Relaxed structures from a DFT study of C at the Σ5 (001) twist grain boundary in fcc Cu

They can include metastable forms and reference structures, such as a clean host or a free molecule. Learned potentials proposed many of the starting structures, and made any amorphous part.

A periodic cell (Cu150), relaxed in r2SCAN with the first 20 atoms held:
150
Lattice="5.6536 5.6536 0 -5.6536 5.6536 0 -2.8221 -0.5261 27.4167" pbc="T T T"
Cu 0.778 2.521 0.184
Cu -0.217 4.824 0.183
Cu -3.695 6.005 0.18
Cu 1.959 6.004 0.18
Cu -1.391 6.999 0.187
Cu 4.263 6.999 0.187
Cu 0.778 8.175 0.184
Cu -0.217 10.479 0.183
Cu -1.39 2.632 25.441
Cu -3.695 3.625 25.447
Cu -5.87 4.803 25.442
Cu -0.216 4.804 25.442
Cu -4.876 7.107 25.445
Cu 0.778 7.106 25.445
Cu -1.39 8.286 25.441
Cu -3.695 9.279 25.447
Cu -2.543 0.307 25.665
Cu -2.543 5.96 25.665
Cu -5.37 3.142 27.379
Cu 0.284 3.142 27.379
Cu -0.874 3.119 1.924
Cu -4.216 4.23 1.921
Cu 1.436 4.23 1.921
Cu -1.989 5.346 1.922
Cu 3.663 5.346 1.922
Cu -3.102 7.656 1.923
Cu 2.552 7.656 1.922
Cu -0.875 8.772 1.923
Cu 0.283 0.848 1.985
Cu 0.283 6.5 1.985
Cu -1.423 1.415 3.727
Cu 0.847 2.553 3.728
Cu -2.546 3.675 3.738
Cu 3.106 3.675 3.737
Cu -0.285 4.799 3.728
Cu -3.668 5.937 3.727
Cu 1.985 5.937 3.728
Cu -1.423 7.068 3.728
Cu 0.848 8.205 3.726
Cu -0.285 10.452 3.725
Cu 0.28 0.849 5.509
Cu -0.851 3.11 5.524
Cu -4.244 4.244 5.519
Cu 1.411 4.243 5.524
Cu -1.98 5.373 5.525
Cu 3.675 5.372 5.519
Cu 0.28 6.503 5.513
Cu -3.113 7.634 5.525
Cu 2.54 7.634 5.525
Cu -0.85 8.764 5.518
Cu -1.412 1.408 7.311
Cu 0.841 2.541 7.31
Cu -2.554 3.68 7.312
Cu -0.284 4.809 7.314
Cu -3.687 5.936 7.311
Cu 1.98 5.938 7.31
Cu -1.413 7.074 7.31
Cu 0.839 8.207 7.311
Cu -2.54 9.336 7.313
Cu -0.285 10.463 7.309
Cu -0.853 3.11 9.093
Cu 1.413 4.242 9.095
Cu -4.264 4.254 9.127
Cu -1.986 5.377 9.093
Cu 3.689 5.368 9.127
Cu -5.384 6.489 9.128
Cu 0.281 6.508 9.094
Cu -3.114 7.636 9.076
Cu 2.54 7.636 9.076
Cu -0.844 8.785 9.127
Cu -0.287 4.811 10.822
Cu -1.458 1.463 10.854
Cu 0.837 2.492 10.923
Cu -2.607 3.688 10.921
Cu 2.033 5.934 10.924
Cu -3.636 5.981 10.854
Cu -1.41 7.131 10.922
Cu 0.883 8.159 10.854
Cu -2.592 9.293 10.854
Cu -5.943 4.811 11.078
Cu -0.841 3.183 12.617
Cu 1.341 4.259 12.617
Cu -1.92 5.364 12.617
Cu 0.264 6.442 12.618
Cu -3.115 1.987 12.829
Cu -3.113 7.641 12.829
Cu -0.84 0.793 13.041
Cu -4.312 5.368 13.041
Cu 0.264 8.837 13.039
Cu -1.92 9.918 13.04
Cu -0.287 4.818 14.579
Cu -3.621 3.694 14.732
Cu 3.048 5.942 14.735
Cu -4.817 7.14 14.732
Cu -1.411 8.152 14.734
Cu -1.457 2.513 14.802
Cu 2.018 3.65 14.803
Cu -5.941 4.817 14.831
Cu -2.59 5.989 14.801
Cu 0.883 7.121 14.802
Cu 0.271 3.142 16.523
Cu -1.964 4.262 16.523
Cu 1.391 5.375 16.524
Cu -0.843 6.497 16.523
Cu -0.852 0.865 16.555
Cu -3.113 1.993 16.574
Cu -4.241 5.387 16.555
Cu -3.113 7.646 16.573
Cu 0.282 8.774 16.555
Cu -1.984 9.905 16.558
Cu -1.411 2.567 18.334
Cu -3.673 3.692 18.335
Cu 1.968 3.692 18.335
Cu -5.938 4.819 18.332
Cu -0.285 4.82 18.336
Cu -2.539 5.947 18.333
Cu 3.102 5.948 18.333
Cu -4.812 7.089 18.334
Cu 0.841 7.075 18.334
Cu -1.412 8.208 18.335
Cu -0.85 0.865 20.117
Cu -3.113 1.995 20.116
Cu -5.372 3.126 20.128
Cu 0.28 3.126 20.133
Cu -1.979 4.258 20.122
Cu -4.242 5.387 20.117
Cu 1.411 5.385 20.123
Cu -0.849 6.518 20.124
Cu -3.113 7.648 20.116
Cu -1.979 9.909 20.117
Cu -2.545 0.3 21.898
Cu -1.422 2.56 21.911
Cu -3.668 3.692 21.909
Cu -5.938 4.83 21.908
Cu -0.284 4.83 21.912
Cu -2.547 5.954 21.901
Cu -4.807 7.076 21.909
Cu 0.848 7.078 21.91
Cu -1.422 8.215 21.909
Cu -3.667 9.346 21.91
Cu -5.37 3.128 23.646
Cu 0.284 3.127 23.648
Cu -3.101 1.973 23.71
Cu -1.99 4.283 23.709
Cu -4.216 5.399 23.71
Cu 1.439 5.399 23.71
Cu -6.527 6.51 23.708
Cu -0.873 6.511 23.708
Cu -3.101 7.626 23.71
Cu -1.989 9.937 23.708

A periodic cell (CCu150), relaxed in r2SCAN with the first 20 atoms held:
151
Lattice="5.6536 5.6536 0 -5.6536 5.6536 0 -2.8221 -0.5261 27.4167" pbc="T T T"
Cu 0.778 2.521 0.184
Cu -0.217 4.824 0.183
Cu -3.695 6.005 0.18
Cu 1.959 6.004 0.18
Cu -1.391 6.999 0.187
Cu 4.263 6.999 0.187
Cu 0.778 8.175 0.184
Cu -0.217 10.479 0.183
Cu -1.39 2.632 25.441
Cu -3.695 3.625 25.447
Cu -5.87 4.803 25.442
Cu -0.216 4.804 25.442
Cu -4.876 7.107 25.445
Cu 0.778 7.106 25.445
Cu -1.39 8.286 25.441
Cu -3.695 9.279 25.447
Cu -2.543 0.307 25.665
Cu -2.543 5.96 25.665
Cu -5.37 3.142 27.379
Cu 0.284 3.142 27.379
Cu -0.879 3.119 1.917
Cu -4.221 4.23 1.918
Cu 1.433 4.231 1.917
Cu -1.994 5.344 1.917
Cu 3.661 5.346 1.918
Cu -3.105 7.656 1.919
Cu 2.55 7.657 1.918
Cu -0.878 8.773 1.919
Cu 0.279 0.847 1.98
Cu 0.278 6.501 1.982
Cu -1.428 1.415 3.72
Cu 0.839 2.552 3.719
Cu -2.554 3.675 3.73
Cu 3.099 3.675 3.729
Cu -0.293 4.797 3.719
Cu -3.676 5.936 3.718
Cu 1.979 5.938 3.718
Cu -1.431 7.069 3.719
Cu 0.841 8.207 3.72
Cu -0.293 10.452 3.72
Cu 0.271 0.851 5.501
Cu -0.861 3.11 5.511
Cu -4.25 4.243 5.512
Cu 1.4 4.244 5.506
Cu -1.991 5.372 5.507
Cu 3.663 5.377 5.511
Cu 0.27 6.5 5.496
Cu -3.129 7.633 5.513
Cu 2.533 7.634 5.514
Cu -0.863 8.764 5.506
Cu -1.42 1.42 7.305
Cu 0.824 2.559 7.304
Cu -2.552 3.681 7.306
Cu -0.301 4.812 7.298
Cu -3.69 5.937 7.293
Cu 1.957 5.932 7.291
Cu -1.431 7.065 7.291
Cu 0.824 8.194 7.283
Cu -2.563 9.333 7.288
Cu -0.298 10.46 7.291
Cu 2.507 7.616 9.044
Cu -0.86 3.142 9.115
Cu -4.271 4.225 9.076
Cu 1.394 4.266 9.097
Cu -1.999 5.39 9.099
Cu 3.667 5.362 9.079
Cu -5.375 6.496 9.072
Cu 0.249 6.503 9.102
Cu -3.134 7.649 9.069
Cu -0.872 8.758 9.069
Cu -2.674 3.623 10.825
Cu -5.941 4.784 10.822
Cu 2.01 5.972 10.849
Cu -1.436 1.399 10.89
Cu 0.878 2.511 10.852
Cu -3.649 5.936 10.91
Cu -1.497 7.14 10.858
Cu 0.793 8.11 10.933
Cu -2.608 9.343 10.915
Cu -0.268 4.95 11.021
C -0.905 3.171 11.556
Cu -4.316 4.262 12.636
Cu 3.729 5.334 12.635
Cu -5.394 6.421 12.643
Cu -0.841 8.843 12.635
Cu -3.094 7.624 12.846
Cu -3.14 1.968 12.858
Cu -1.884 4.235 13.028
Cu 0.333 3.178 13.105
Cu 1.36 5.398 13.075
Cu -0.816 6.47 13.054
Cu -5.931 4.817 14.6
Cu -2.583 5.921 14.73
Cu -1.392 2.504 14.786
Cu -3.612 3.652 14.814
Cu 2.064 3.696 14.757
Cu 3.087 5.993 14.821
Cu -4.74 7.111 14.827
Cu 0.857 7.15 14.758
Cu -1.439 8.163 14.824
Cu -0.273 4.827 14.853
Cu -0.824 0.839 16.543
Cu -4.243 5.373 16.543
Cu 0.287 8.8 16.542
Cu -1.945 9.915 16.547
Cu -3.098 1.995 16.593
Cu 0.306 3.121 16.57
Cu -1.97 4.256 16.578
Cu 1.43 5.389 16.573
Cu -0.835 6.521 16.573
Cu -3.09 7.641 16.594
Cu -2.526 0.294 18.347
Cu -1.395 2.555 18.347
Cu 1.994 3.692 18.349
Cu -0.269 4.819 18.345
Cu -2.536 5.947 18.349
Cu -4.798 7.075 18.347
Cu 0.855 7.09 18.348
Cu -3.671 3.693 18.352
Cu -5.922 4.821 18.355
Cu -1.396 8.222 18.352
Cu -0.838 0.866 20.134
Cu -3.101 1.994 20.127
Cu -5.362 3.127 20.145
Cu 0.292 3.126 20.14
Cu -1.967 4.254 20.13
Cu -4.23 5.386 20.134
Cu 1.422 5.387 20.128
Cu -0.839 6.519 20.128
Cu -3.103 7.649 20.126
Cu -1.968 9.912 20.134
Cu -2.539 0.301 21.908
Cu -1.415 2.561 21.918
Cu -3.659 3.692 21.919
Cu -5.929 4.831 21.919
Cu -0.276 4.83 21.916
Cu -2.537 5.955 21.906
Cu -4.798 7.078 21.917
Cu 0.855 7.076 21.916
Cu -1.416 8.213 21.917
Cu -3.661 9.346 21.916
Cu -3.097 1.973 23.715
Cu -5.366 3.128 23.651
Cu 0.288 3.128 23.65
Cu -1.985 4.284 23.713
Cu -4.211 5.399 23.715
Cu 1.442 5.399 23.713
Cu -6.524 6.51 23.712
Cu -0.87 6.511 23.712
Cu -3.098 7.626 23.713
Cu -1.985 9.937 23.711

A periodic cell (Cu150), relaxed in r2SCAN with the first 20 atoms held:
150
Lattice="5.6536 5.6536 0 -5.6536 5.6536 0 -2.8221 -0.5261 27.4167" pbc="T T T"
Cu 0.778 2.521 0.184
Cu -0.217 4.824 0.183
Cu -3.695 6.005 0.18
Cu 1.959 6.004 0.18
Cu -1.391 6.999 0.187
Cu 4.263 6.999 0.187
Cu 0.778 8.175 0.184
Cu -0.217 10.479 0.183
Cu -1.39 2.632 25.441
Cu -3.695 3.625 25.447
Cu -5.87 4.803 25.442
Cu -0.216 4.804 25.442
Cu -4.876 7.107 25.445
Cu 0.778 7.106 25.445
Cu -1.39 8.286 25.441
Cu -3.695 9.279 25.447
Cu -2.543 0.307 25.665
Cu -2.543 5.96 25.665
Cu -5.37 3.142 27.379
Cu 0.284 3.142 27.379
Cu -0.874 3.118 1.923
Cu -4.217 4.23 1.921
Cu 1.438 4.23 1.921
Cu -1.99 5.346 1.922
Cu 3.664 5.346 1.922
Cu -3.101 7.656 1.922
Cu 2.552 7.656 1.922
Cu -0.874 8.773 1.924
Cu 0.283 0.847 1.985
Cu 0.283 6.501 1.985
Cu -1.422 1.414 3.728
Cu 0.848 2.552 3.726
Cu -2.547 3.675 3.737
Cu 3.108 3.675 3.738
Cu -0.285 4.798 3.725
Cu -3.668 5.936 3.729
Cu 1.986 5.936 3.727
Cu -1.422 7.069 3.727
Cu 0.847 8.206 3.728
Cu -0.285 10.452 3.728
Cu 0.281 0.849 5.513
Cu -0.849 3.11 5.518
Cu -4.242 4.243 5.524
Cu 1.411 4.244 5.519
Cu -1.978 5.371 5.519
Cu 3.674 5.373 5.524
Cu 0.281 6.503 5.509
Cu -3.112 7.634 5.525
Cu 2.541 7.634 5.525
Cu -0.85 8.764 5.524
Cu -1.412 1.42 7.31
Cu 0.84 2.553 7.311
Cu -2.538 3.682 7.313
Cu -0.284 4.809 7.309
Cu -3.672 5.937 7.31
Cu 1.968 5.936 7.311
Cu -1.411 7.061 7.311
Cu 0.842 8.195 7.31
Cu -2.552 9.334 7.312
Cu -0.283 10.463 7.314
Cu -0.843 3.13 9.127
Cu -4.24 4.241 9.095
Cu 1.391 4.253 9.127
Cu -1.963 5.367 9.127
Cu 3.668 5.377 9.093
Cu -5.371 6.508 9.094
Cu 0.272 6.488 9.128
Cu -3.112 7.635 9.076
Cu 2.54 7.636 9.076
Cu -0.852 8.763 9.093
Cu -5.94 4.811 10.822
Cu -1.409 1.476 10.922
Cu 0.885 2.504 10.854
Cu -2.59 3.639 10.854
Cu -3.62 5.933 10.924
Cu 2.019 5.98 10.854
Cu -1.457 7.117 10.854
Cu 0.837 8.145 10.923
Cu -2.606 9.341 10.92
Cu -0.289 4.811 11.078
Cu -4.313 4.259 12.617
Cu 3.734 5.363 12.617
Cu -5.39 6.443 12.618
Cu -0.841 8.838 12.617
Cu -3.113 1.988 12.829
Cu -3.116 7.642 12.829
Cu 0.263 3.185 13.038
Cu -1.921 4.266 13.04
Cu 1.341 5.371 13.041
Cu -0.841 6.448 13.042
Cu -5.942 4.819 14.579
Cu -1.412 2.501 14.734
Cu 2.032 3.696 14.731
Cu -2.607 5.944 14.736
Cu 0.836 7.142 14.732
Cu -3.637 3.651 14.804
Cu -0.288 4.819 14.831
Cu 3.062 5.991 14.8
Cu -4.771 7.123 14.802
Cu -1.459 8.169 14.802
Cu -0.844 0.845 16.524
Cu -4.264 5.377 16.524
Cu 0.269 8.797 16.523
Cu -1.965 9.918 16.523
Cu -3.114 1.994 16.573
Cu 0.281 3.122 16.556
Cu -1.986 4.253 16.558
Cu 1.412 5.389 16.555
Cu -0.853 6.52 16.556
Cu -3.114 7.648 16.574
Cu -1.413 2.556 18.335
Cu -3.687 3.694 18.335
Cu 1.98 3.694 18.335
Cu -5.939 4.821 18.336
Cu -0.285 4.821 18.332
Cu -2.553 5.949 18.333
Cu 3.114 5.949 18.333
Cu -4.814 7.076 18.335
Cu 0.84 7.09 18.335
Cu -1.412 8.223 18.334
Cu -0.85 0.866 20.124
Cu -3.114 1.996 20.116
Cu -5.375 3.127 20.133
Cu 0.281 3.127 20.128
Cu -1.98 4.256 20.117
Cu -4.244 5.386 20.123
Cu 1.411 5.388 20.117
Cu -0.851 6.52 20.118
Cu -3.113 7.65 20.116
Cu -1.979 9.912 20.123
Cu -2.547 0.301 21.901
Cu -1.423 2.563 21.909
Cu -3.668 3.693 21.91
Cu -5.938 4.831 21.913
Cu -0.284 4.831 21.908
Cu -2.546 5.955 21.899
Cu -4.806 7.078 21.91
Cu 0.846 7.076 21.909
Cu -1.423 8.214 21.911
Cu -3.669 9.347 21.909
Cu -5.37 3.128 23.648
Cu 0.283 3.129 23.646
Cu -3.101 1.973 23.71
Cu -1.989 4.284 23.708
Cu -4.215 5.399 23.71
Cu 1.437 5.399 23.71
Cu -6.527 6.512 23.708
Cu -0.873 6.51 23.708
Cu -3.101 7.627 23.709
Cu -1.99 9.937 23.709

A periodic cell (CCu149), relaxed in r2SCAN with the first 20 atoms held:
150
Lattice="5.6536 5.6536 0 -5.6536 5.6536 0 -2.8221 -0.5261 27.4167" pbc="T T T"
Cu 0.778 2.521 0.184
Cu -0.217 4.824 0.183
Cu -3.695 6.005 0.18
Cu 1.959 6.004 0.18
Cu -1.391 6.999 0.187
Cu 4.263 6.999 0.187
Cu 0.778 8.175 0.184
Cu -0.217 10.479 0.183
Cu -1.39 2.632 25.441
Cu -3.695 3.625 25.447
Cu -5.87 4.803 25.442
Cu -0.216 4.804 25.442
Cu -4.876 7.107 25.445
Cu 0.778 7.106 25.445
Cu -1.39 8.286 25.441
Cu -3.695 9.279 25.447
Cu -2.543 0.307 25.665
Cu -2.543 5.96 25.665
Cu -5.37 3.142 27.379
Cu 0.284 3.142 27.379
Cu -0.855 3.101 1.927
Cu -4.198 4.213 1.919
Cu 1.456 4.214 1.918
Cu -1.971 5.33 1.922
Cu 3.683 5.33 1.922
Cu -3.082 7.638 1.927
Cu 2.571 7.638 1.926
Cu -0.855 8.754 1.928
Cu 0.302 0.83 1.988
Cu 0.302 6.484 1.985
Cu -1.385 1.381 3.732
Cu 0.885 2.521 3.73
Cu -2.511 3.644 3.74
Cu 3.145 3.643 3.739
Cu -0.248 4.765 3.727
Cu -3.632 5.902 3.731
Cu 2.021 5.903 3.728
Cu -1.386 7.033 3.733
Cu 0.884 8.174 3.731
Cu -0.247 10.418 3.73
Cu 0.336 0.801 5.517
Cu -0.795 3.062 5.525
Cu -4.189 4.196 5.53
Cu 1.465 4.196 5.524
Cu -1.926 5.322 5.529
Cu 3.729 5.323 5.523
Cu 0.334 6.453 5.514
Cu -3.058 7.586 5.526
Cu 2.594 7.586 5.524
Cu -0.795 8.714 5.527
Cu -1.346 1.35 7.312
Cu 0.916 2.485 7.314
Cu -2.475 3.61 7.317
Cu -0.209 4.745 7.32
Cu -3.607 5.878 7.321
Cu 2.049 5.875 7.313
Cu -1.343 7.002 7.317
Cu 0.916 8.132 7.314
Cu -2.474 9.269 7.314
Cu -0.217 10.401 7.321
Cu -0.768 3.028 9.11
Cu -4.156 4.158 9.101
Cu 1.511 4.166 9.111
Cu -1.891 5.291 9.107
Cu 3.754 5.3 9.117
Cu -5.295 6.438 9.108
Cu 0.379 6.424 9.113
Cu 2.63 7.549 9.11
Cu -3.021 7.563 9.108
Cu -0.762 8.684 9.107
Cu -1.333 1.343 10.937
Cu 0.961 2.464 10.903
Cu -2.463 3.567 10.91
Cu -5.844 4.726 10.866
Cu -0.17 4.698 10.872
Cu 2.099 5.845 10.942
Cu -3.578 5.856 10.869
Cu -1.303 6.974 10.895
Cu 0.958 8.098 10.912
Cu -2.428 9.228 10.927
Cu -4.192 4.242 12.619
Cu 0.358 6.311 12.637
Cu -2.974 7.476 12.648
Cu -0.686 3.054 12.66
Cu -1.88 5.209 12.669
Cu 3.851 5.237 12.665
Cu -5.279 6.435 12.722
Cu 1.569 4.158 12.777
Cu -0.63 8.611 12.76
Cu -3.072 1.934 12.85
Cu -2.296 8.976 14.434
Cu 1.011 2.324 14.474
Cu -0.311 4.821 14.587
Cu -5.921 4.867 14.604
Cu 2.838 5.905 14.719
Cu -2.714 6.115 14.72
Cu 0.699 7.315 14.729
Cu -1.529 2.468 14.784
Cu -3.643 3.742 14.816
C 1.865 3.77 15.67
Cu -0.891 0.89 16.493
Cu -3.199 2.027 16.546
Cu -2.02 4.358 16.503
Cu -4.316 5.473 16.497
Cu 1.255 5.464 16.523
Cu -0.947 6.613 16.455
Cu 0.172 8.895 16.511
Cu 0.16 3.199 16.581
Cu -3.178 7.721 16.564
Cu -2.051 10.029 16.594
Cu -1.486 2.617 18.312
Cu -3.736 3.755 18.304
Cu -5.991 4.887 18.332
Cu -0.371 4.898 18.349
Cu -2.611 6.016 18.306
Cu 3.038 6.026 18.346
Cu -4.881 7.127 18.334
Cu 0.762 7.151 18.304
Cu -1.47 8.272 18.329
Cu 1.901 3.755 18.379
Cu -0.901 0.917 20.122
Cu -3.168 2.05 20.11
Cu -5.416 3.173 20.124
Cu 0.221 3.17 20.128
Cu -2.037 4.304 20.114
Cu -4.287 5.428 20.115
Cu 1.355 5.446 20.119
Cu -0.906 6.573 20.122
Cu -3.164 7.689 20.118
Cu -2.023 9.957 20.117
Cu -2.58 0.335 21.897
Cu -1.459 2.595 21.91
Cu -3.702 3.724 21.911
Cu -5.972 4.863 21.907
Cu -0.321 4.864 21.908
Cu -2.581 5.986 21.902
Cu -4.843 7.107 21.909
Cu 0.812 7.111 21.91
Cu -1.456 8.248 21.911
Cu -3.704 9.38 21.9
Cu -5.389 3.147 23.646
Cu 0.266 3.146 23.644
Cu -3.119 1.99 23.707
Cu -2.007 4.301 23.712
Cu -4.233 5.415 23.709
Cu 1.419 5.414 23.705
Cu -6.545 6.527 23.71
Cu -0.891 6.527 23.711
Cu -3.12 7.645 23.704
Cu -2.008 9.954 23.708

A slab (CCu150), relaxed in r2SCAN with the first 20 atoms held:
151
Lattice="5.6536 5.6536 0 -5.6536 5.6536 0 0 0 38.16" pbc="T T F"
Cu 0.785 1.468 17.111
Cu -1.386 2.646 17.111
Cu 1.963 3.638 17.111
Cu -0.207 4.817 17.111
Cu 0.785 7.121 17.111
Cu -1.386 8.3 17.111
Cu 1.963 9.292 17.111
Cu -0.207 10.47 17.111
Cu -2.538 5.969 17.332
Cu 3.116 5.969 17.332
Cu 0.289 3.142 19.046
Cu 0.289 8.796 19.046
Cu -3.035 4.294 19.266
Cu 2.619 4.294 19.266
Cu -0.863 5.473 19.266
Cu 4.791 5.473 19.266
Cu -4.213 6.466 19.266
Cu 1.441 6.465 19.266
Cu -2.042 7.644 19.266
Cu 3.612 7.644 19.266
C -4.233 5.406 6.126
Cu 0.859 1.537 6.402
Cu -2.448 5.967 6.399
Cu 1.982 9.274 6.402
Cu -0.365 10.499 6.401
Cu -1.407 2.576 6.477
Cu 2.026 3.742 6.479
Cu -0.243 4.799 6.477
Cu 3.082 6.009 6.477
Cu 0.814 7.067 6.479
Cu -1.407 8.232 6.481
Cu -0.849 0.897 8.223
Cu 0.305 3.143 8.211
Cu -1.965 4.258 8.222
Cu 3.682 4.289 8.212
Cu -4.233 5.404 8.231
Cu 1.42 5.404 8.229
Cu -0.841 6.52 8.212
Cu -3.09 7.672 8.223
Cu 2.534 7.666 8.211
Cu 0.276 8.791 8.222
Cu 0.859 1.452 10.013
Cu -1.406 2.578 10.009
Cu -3.675 3.702 10.013
Cu 1.983 3.708 10.017
Cu -0.274 4.839 10.017
Cu -2.533 5.964 10.011
Cu 3.115 5.969 10.015
Cu 0.855 7.099 10.017
Cu -1.406 8.232 10.008
Cu -0.28 10.497 10.013
Cu -0.842 0.886 11.794
Cu 0.287 3.143 11.812
Cu -1.971 4.27 11.794
Cu 3.683 4.272 11.802
Cu -4.234 5.403 11.787
Cu 1.42 5.402 11.802
Cu -0.842 6.537 11.802
Cu -3.101 7.666 11.794
Cu 2.551 7.665 11.802
Cu 0.285 8.795 11.804
Cu 0.856 1.436 13.581
Cu -1.415 2.577 13.584
Cu -3.662 3.71 13.581
Cu 1.992 3.705 13.583
Cu -0.28 4.847 13.583
Cu -2.54 5.968 13.571
Cu 3.119 5.968 13.573
Cu 0.855 7.095 13.583
Cu -1.415 8.23 13.584
Cu -0.275 10.501 13.581
Cu 0.288 3.142 15.317
Cu 0.289 8.797 15.317
Cu -0.865 0.87 15.381
Cu -1.983 4.299 15.381
Cu 3.672 4.297 15.38
Cu -4.209 5.413 15.383
Cu 1.444 5.413 15.373
Cu -0.867 6.526 15.379
Cu -3.095 7.639 15.38
Cu 2.56 7.64 15.38
Cu -0.267 1.471 21.001
Cu 1.961 2.586 21.002
Cu -1.383 3.697 21.001
Cu -4.809 4.814 21.003
Cu 0.844 4.813 21.001
Cu -0.267 7.125 21.001
Cu 1.96 8.241 21.003
Cu -1.383 9.352 21.002
Cu -2.538 5.969 21.065
Cu 3.116 5.969 21.065
Cu -1.972 2.019 22.804
Cu 0.289 3.142 22.813
Cu -3.104 4.265 22.805
Cu 2.55 4.265 22.802
Cu -0.834 5.403 22.803
Cu 4.82 5.403 22.804
Cu -4.242 6.535 22.805
Cu 1.411 6.535 22.802
Cu -1.971 7.673 22.805
Cu 0.289 8.796 22.815
Cu -0.278 1.446 24.595
Cu 1.984 2.576 24.595
Cu -1.407 3.709 24.594
Cu -4.798 4.838 24.596
Cu 0.856 4.838 24.594
Cu -2.538 5.969 24.585
Cu 3.115 5.969 24.584
Cu -0.277 7.099 24.595
Cu 1.985 8.229 24.595
Cu -1.408 9.363 24.595
Cu -1.974 2.011 26.38
Cu 0.289 3.142 26.383
Cu -3.102 4.274 26.38
Cu 2.552 4.274 26.381
Cu -0.843 5.405 26.381
Cu 4.811 5.405 26.38
Cu -4.233 6.534 26.381
Cu 1.421 6.533 26.382
Cu -1.974 7.665 26.38
Cu 0.289 8.796 26.382
Cu -0.276 1.446 28.173
Cu 1.985 2.577 28.173
Cu -1.407 3.708 28.173
Cu -4.799 4.839 28.172
Cu 0.854 4.838 28.173
Cu -2.538 5.969 28.174
Cu 3.116 5.969 28.174
Cu -0.277 7.1 28.172
Cu 1.985 8.231 28.172
Cu -1.407 9.361 28.173
Cu -1.972 2.012 29.971
Cu 0.289 3.142 29.971
Cu -3.104 4.273 29.971
Cu 2.55 4.273 29.971
Cu -0.842 5.404 29.971
Cu 4.812 5.403 29.971
Cu -4.234 6.535 29.972
Cu 1.419 6.535 29.971
Cu -1.972 7.665 29.971
Cu 0.289 8.796 29.971
Cu -0.276 1.447 31.705
Cu 1.985 2.577 31.706
Cu -1.407 3.708 31.705
Cu -4.8 4.838 31.706
Cu 0.854 4.838 31.706
Cu -2.538 5.97 31.705
Cu 3.116 5.969 31.705
Cu -0.276 7.1 31.706
Cu 1.985 8.231 31.705
Cu -1.407 9.361 31.706
